Relaxed structures from a DFT study of Al(CH3CH(CH2)CH3)2 adsorbed on Al/Ir-terminated IrAl(110)

They can include metastable forms and reference structures, such as a clean host or a free molecule. Learned potentials proposed many of the starting structures, and made any amorphous part.

A slab (Al33C8H18Ir32), relaxed in rev-vdW-DF2 with the first 32 atoms held:
91
Lattice="10.4141 0 0 -3.4714 9.8185 0 0 0 25" pbc="T T F"
Ir 0.868 1.227 6
Al 3.471 1.227 6
Ir 6.075 1.227 6
Al 8.678 1.227 6
Al 0 3.682 6
Ir 2.603 3.682 6
Al 5.207 3.682 6
Ir 7.81 3.682 6
Ir -0.868 6.136 6
Al 1.736 6.136 6
Ir 4.339 6.136 6
Al 6.943 6.136 6
Al -1.736 8.591 6
Ir 0.868 8.591 6
Al 3.471 8.591 6
Ir 6.075 8.591 6
Al 0 0 8.126
Ir 2.603 0 8.126
Al 5.207 0 8.126
Ir 7.81 0 8.126
Ir -0.868 2.455 8.126
Al 1.736 2.455 8.126
Ir 4.339 2.455 8.126
Al 6.943 2.455 8.126
Al -1.736 4.909 8.126
Ir 0.868 4.909 8.126
Al 3.471 4.909 8.126
Ir 6.075 4.909 8.126
Ir -2.603 7.364 8.126
Al 0 7.364 8.126
Ir 2.603 7.364 8.126
Al 5.207 7.364 8.126
Ir 0.875 1.223 10.207
Ir 6.072 1.228 10.191
Ir 2.605 3.681 10.19
Ir 7.802 3.686 10.207
Ir 4.348 6.129 10.209
Ir -0.887 6.151 10.206
Ir 0.859 8.599 10.209
Ir 6.093 8.577 10.206
Al 3.473 1.232 10.275
Al 8.679 1.224 10.275
Al -0.002 3.685 10.276
Al 5.204 3.677 10.274
Al 1.733 6.138 10.275
Al 6.94 6.131 10.29
Al -1.733 8.597 10.29
Al 3.474 8.59 10.275
Ir 2.607 0.011 12.311
Ir -0.868 2.454 12.285
Ir 4.339 2.455 12.278
Ir 0.87 4.911 12.276
Ir 6.07 4.898 12.31
Ir 2.603 7.364 12.283
Ir 4.336 9.817 12.276
Ir -2.603 7.364 12.382
Al 5.226 0.005 12.498
Al 6.946 2.43 12.492
Al 1.732 2.481 12.489
Al -1.71 4.913 12.489
Al 3.451 4.905 12.495
Al 0.002 7.342 12.495
Al 5.206 7.387 12.493
Al 6.916 9.813 12.49
H 2.508 0.075 14.369
H 6.127 4.855 14.37
Al -2.586 7.349 14.828
C 2.463 0.04 15.53
C 6.173 4.908 15.53
H 4.647 0.058 15.622
H 1.365 1.924 15.598
H 3.14 2.116 15.569
H 5.351 2.887 15.603
H 7.134 2.952 15.636
H 3.992 5.047 15.634
H 4.813 6.625 15.569
H 0.468 8.242 15.602
H 8.313 5.072 15.816
C 7.41 5.712 15.899
C -2.185 8.976 15.918
H -3.125 9.565 15.883
C 2.315 1.497 15.959
C 6.216 3.452 15.986
C 4.887 5.599 15.968
C 0.326 9.27 15.977
H 7.349 6.01 16.963
H -2.071 8.654 16.971
H 2.317 1.57 17.06
H 6.205 3.399 17.088
H 4.85 5.666 17.068
H 0.373 9.235 17.078

A slab (Al33C8H18Ir32), relaxed in rev-vdW-DF2 with the first 32 atoms held:
91
Lattice="10.4141 0 0 -3.4714 9.8185 0 0 0 25" pbc="T T F"
Ir 0.868 1.227 6
Al 3.471 1.227 6
Ir 6.075 1.227 6
Al 8.678 1.227 6
Al 0 3.682 6
Ir 2.603 3.682 6
Al 5.207 3.682 6
Ir 7.81 3.682 6
Ir -0.868 6.136 6
Al 1.736 6.136 6
Ir 4.339 6.136 6
Al 6.943 6.136 6
Al -1.736 8.591 6
Ir 0.868 8.591 6
Al 3.471 8.591 6
Ir 6.075 8.591 6
Al 0 0 8.126
Ir 2.603 0 8.126
Al 5.207 0 8.126
Ir 7.81 0 8.126
Ir -0.868 2.455 8.126
Al 1.736 2.455 8.126
Ir 4.339 2.455 8.126
Al 6.943 2.455 8.126
Al -1.736 4.909 8.126
Ir 0.868 4.909 8.126
Al 3.471 4.909 8.126
Ir 6.075 4.909 8.126
Ir -2.603 7.364 8.126
Al 0 7.364 8.126
Ir 2.603 7.364 8.126
Al 5.207 7.364 8.126
Ir 0.866 1.224 10.197
Ir 6.064 1.232 10.209
Ir 2.604 3.682 10.205
Ir 7.817 3.678 10.196
Ir -0.85 6.123 10.204
Ir 4.338 6.146 10.196
Ir 0.878 8.586 10.203
Ir 6.072 8.592 10.199
Al 3.467 1.22 10.28
Al 8.675 1.224 10.286
Al -0.003 3.672 10.266
Al 5.216 3.685 10.273
Al 1.739 6.14 10.31
Al 6.954 6.14 10.264
Al -1.735 8.584 10.27
Al 3.473 8.596 10.27
Ir 4.355 2.443 12.297
Ir -0.861 2.462 12.282
Ir 0.888 4.886 12.343
Ir 6.113 4.925 12.267
Ir 2.615 7.368 12.347
Ir 7.811 7.357 12.278
Ir -0.88 9.805 12.279
Ir 4.322 9.798 12.285
Al 3.529 4.92 12.415
Al 1.721 2.435 12.484
Al 6.96 2.457 12.508
Al -0.013 7.36 12.487
Al 6.93 9.805 12.523
Al -1.704 4.921 12.563
Al 5.212 7.36 12.556
Al 1.722 9.793 12.554
H 3.791 3.088 14.351
Al 1.909 5.953 14.493
H 4.388 5.443 15.21
H 1.005 8.97 15.287
H 1.48 2.985 15.387
C 3.622 3.431 15.438
C 3.427 4.945 15.441
H -0.344 6.888 15.4
H 5.777 3.498 15.749
H 2.505 1.595 15.839
C 0.697 6.894 15.778
C 2.389 2.685 15.937
H 3.243 8.109 15.912
H 5.044 1.906 16.092
C 4.892 2.995 16.17
C 1.081 8.325 16.189
H 3.185 5.245 16.483
H 0.683 6.253 16.684
C 2.523 8.407 16.694
H -0.928 8.872 16.848
H 2.216 2.915 17.003
H 2.784 9.431 17.006
H 4.827 3.259 17.239
C 0.104 8.884 17.23
H 3.827 0.101 17.508
H 2.67 7.744 17.563
H 0.13 8.273 18.147

A slab (Al33C8H18Ir32), relaxed in rev-vdW-DF2 with the first 32 atoms held:
91
Lattice="10.4141 0 0 -3.4714 9.8185 0 0 0 25" pbc="T T F"
Ir 0.868 1.227 6
Al 3.471 1.227 6
Ir 6.075 1.227 6
Al 8.678 1.227 6
Al 0 3.682 6
Ir 2.603 3.682 6
Al 5.207 3.682 6
Ir 7.81 3.682 6
Ir -0.868 6.136 6
Al 1.736 6.136 6
Ir 4.339 6.136 6
Al 6.943 6.136 6
Al -1.736 8.591 6
Ir 0.868 8.591 6
Al 3.471 8.591 6
Ir 6.075 8.591 6
Al 0 0 8.126
Ir 2.603 0 8.126
Al 5.207 0 8.126
Ir 7.81 0 8.126
Ir -0.868 2.455 8.126
Al 1.736 2.455 8.126
Ir 4.339 2.455 8.126
Al 6.943 2.455 8.126
Al -1.736 4.909 8.126
Ir 0.868 4.909 8.126
Al 3.471 4.909 8.126
Ir 6.075 4.909 8.126
Ir -2.603 7.364 8.126
Al 0 7.364 8.126
Ir 2.603 7.364 8.126
Al 5.207 7.364 8.126
Ir 0.866 1.229 10.19
Ir 6.085 1.222 10.209
Ir 2.593 3.688 10.209
Ir 7.812 3.68 10.191
Ir -0.861 6.13 10.207
Ir 4.319 6.149 10.206
Ir 0.887 8.579 10.205
Ir 6.068 8.597 10.207
Al 3.473 1.226 10.275
Al 8.682 1.231 10.275
Al -0.004 3.678 10.274
Al 5.205 3.684 10.275
Al 1.731 6.132 10.29
Al 6.939 6.136 10.275
Al -1.733 8.591 10.275
Al 3.476 8.596 10.289
Ir 2.604 0.003 12.275
Ir 7.819 0.007 12.311
Ir -0.868 2.455 12.278
Ir 4.338 2.455 12.283
Ir 0.858 4.901 12.31
Ir 6.074 4.906 12.276
Ir 7.809 7.364 12.284
Ir 2.602 7.365 12.381
Al 0.025 0.005 12.489
Al 1.738 2.435 12.497
Al 6.94 2.474 12.497
Al 3.492 4.917 12.496
Al 8.653 4.904 12.491
Al 5.21 7.337 12.491
Al -0.007 7.389 12.486
Al 1.713 9.815 12.492
H 0.782 4.95 14.373
H 4.435 9.753 14.369
Al 2.551 7.398 14.827
C 0.807 5.028 15.53
C 4.414 9.705 15.531
H 5.884 0.774 15.598
H 9.639 1.189 15.571
H 7.21 1.963 15.611
H -0.799 3.551 15.612
H 2.891 4.356 15.591
H -1.363 5.245 15.62
H 6.55 9.263 15.602
H 1.7 3.036 15.672
H 0.214 7.098 15.762
C 1.124 6.474 15.881
H 4.809 7.608 15.906
C 3.95 8.311 15.925
C 9.313 0.21 15.962
C 6.904 0.967 15.971
C 1.902 4.072 15.99
C -0.575 4.565 15.984
H 1.396 6.539 16.952
H 3.596 8.324 16.974
H 9.381 0.237 17.062
H 6.855 1.007 17.072
H 1.973 4.08 17.091
H -0.629 4.551 17.085

A slab (Al33C8H18Ir32), relaxed in rev-vdW-DF2 with the first 32 atoms held:
91
Lattice="10.4141 0 0 -3.4714 9.8185 0 0 0 25" pbc="T T F"
Ir 0.868 1.227 6
Al 3.471 1.227 6
Ir 6.075 1.227 6
Al 8.678 1.227 6
Al 0 3.682 6
Ir 2.603 3.682 6
Al 5.207 3.682 6
Ir 7.81 3.682 6
Ir -0.868 6.136 6
Al 1.736 6.136 6
Ir 4.339 6.136 6
Al 6.943 6.136 6
Al -1.736 8.591 6
Ir 0.868 8.591 6
Al 3.471 8.591 6
Ir 6.075 8.591 6
Al 0 0 8.126
Ir 2.603 0 8.126
Al 5.207 0 8.126
Ir 7.81 0 8.126
Ir -0.868 2.455 8.126
Al 1.736 2.455 8.126
Ir 4.339 2.455 8.126
Al 6.943 2.455 8.126
Al -1.736 4.909 8.126
Ir 0.868 4.909 8.126
Al 3.471 4.909 8.126
Ir 6.075 4.909 8.126
Ir -2.603 7.364 8.126
Al 0 7.364 8.126
Ir 2.603 7.364 8.126
Al 5.207 7.364 8.126
Ir 0.87 1.227 10.209
Ir 6.067 1.235 10.203
Ir 2.613 3.681 10.201
Ir 7.816 3.674 10.207
Ir -0.876 6.143 10.194
Ir 4.341 6.134 10.197
Ir 0.849 8.604 10.204
Ir 6.073 8.589 10.196
Al 3.475 1.233 10.315
Al 8.675 1.223 10.273
Al -0.001 3.69 10.274
Al 5.209 3.682 10.278
Al 1.735 6.146 10.257
Al 6.94 6.132 10.282
Al -1.744 8.588 10.273
Al 3.465 8.59 10.269
Ir 9.524 2.463 12.295
Ir 6.066 4.893 12.286
Ir 0.869 4.955 12.263
Ir 2.594 7.353 12.268
Ir 7.808 7.365 12.282
Ir 4.337 9.81 12.273
Ir 2.583 0.019 12.354
Al 1.715 2.518 12.439
Ir 4.336 2.462 12.36
Al 6.92 2.439 12.55
Al -1.736 4.924 12.51
Al -0.01 7.397 12.543
Al 5.194 7.353 12.52
Al 1.74 9.806 12.478
Al 6.938 9.799 12.487
Al 3.473 4.909 12.551
H -0.233 2.166 14.375
Al 3.132 1.349 14.508
H 1.885 8.996 14.804
H 1.747 3.618 14.943
C 1.681 2.577 15.314
H 0.577 0.023 15.429
C 0.21 2.183 15.436
H -0.363 8.074 15.467
H -0.515 4.217 15.719
C 1.516 9.129 15.849
H 0.988 7.007 15.939
H 9.373 0.488 16.019
C 4.307 0.677 15.975
C 0.02 0.782 16.008
H 5.072 1.473 16.077
C 0.528 7.992 16.113
H 8.726 2.957 16.196
C -0.619 3.225 16.187
H 2.107 2.617 16.34
H 3.492 9.783 16.497
H 3.245 8.021 16.603
C 2.756 9 16.737
H 3.717 0.709 16.912
H 0.396 0.742 17.045
H -0.275 3.307 17.231
H 0.179 8.025 17.159
H 2.485 9.106 17.8

A slab (Al33C8H18Ir32), relaxed in rev-vdW-DF2 with the first 32 atoms held:
91
Lattice="10.4141 0 0 -3.4714 9.8185 0 0 0 25" pbc="T T F"
Ir 0.868 1.227 6
Al 3.471 1.227 6
Ir 6.075 1.227 6
Al 8.678 1.227 6
Al 0 3.682 6
Ir 2.603 3.682 6
Al 5.207 3.682 6
Ir 7.81 3.682 6
Ir -0.868 6.136 6
Al 1.736 6.136 6
Ir 4.339 6.136 6
Al 6.943 6.136 6
Al -1.736 8.591 6
Ir 0.868 8.591 6
Al 3.471 8.591 6
Ir 6.075 8.591 6
Al 0 0 8.126
Ir 2.603 0 8.126
Al 5.207 0 8.126
Ir 7.81 0 8.126
Ir -0.868 2.455 8.126
Al 1.736 2.455 8.126
Ir 4.339 2.455 8.126
Al 6.943 2.455 8.126
Al -1.736 4.909 8.126
Ir 0.868 4.909 8.126
Al 3.471 4.909 8.126
Ir 6.075 4.909 8.126
Ir -2.603 7.364 8.126
Al 0 7.364 8.126
Ir 2.603 7.364 8.126
Al 5.207 7.364 8.126
Ir 0.874 1.221 10.201
Ir 6.065 1.234 10.202
Ir 2.611 3.676 10.202
Ir 7.806 3.684 10.199
Ir -0.87 6.139 10.198
Ir 4.341 6.134 10.198
Ir 0.86 8.596 10.201
Ir 6.077 8.591 10.198
Al 3.47 1.225 10.311
Al 8.677 1.228 10.27
Al -0.004 3.682 10.271
Al 5.21 3.687 10.266
Al 1.735 6.136 10.27
Al 6.942 6.137 10.287
Al -1.739 8.587 10.264
Al 3.472 8.591 10.271
Ir 7.819 0.001 12.272
Ir 4.34 2.461 12.343
Ir 9.531 2.455 12.274
Ir 0.86 4.917 12.273
Ir 6.059 4.889 12.283
Ir -2.588 7.385 12.28
Ir 2.607 7.353 12.272
Ir -0.874 9.806 12.34
Al 0.004 0.012 12.549
Al 1.704 2.467 12.473
Al 3.461 4.897 12.544
Al 8.67 4.914 12.515
Al 0.01 7.372 12.547
Al 5.213 7.361 12.509
Al 1.757 9.801 12.484
Al 6.932 2.44 12.555
Al 3.452 1.278 14.503
H 2.216 4.275 15.001
H 2.064 9.544 15.003
H 1.013 2.088 15.124
C 4.856 0.364 15.609
C 2.017 2.207 15.576
H 0.506 7.531 15.618
H -0.923 8.582 15.742
H 4.426 3.634 15.938
C 2.235 3.682 15.944
H 5.508 1.177 15.987
H 0.124 4.098 16.306
C -0.049 8.203 16.297
H 1.978 1.605 16.509
C 3.594 3.912 16.607
C 1.094 4.218 16.814
C 0.862 9.334 16.783
H 3.731 4.97 16.882
H 1.231 5.288 17.04
H 2.638 8.095 16.986
H -0.42 7.593 17.136
H 3.737 0.173 17.445
H 3.684 3.31 17.528
C 2.021 8.765 17.609
H 1.045 3.67 17.769
H 2.674 9.566 17.986
H 1.656 8.185 18.472
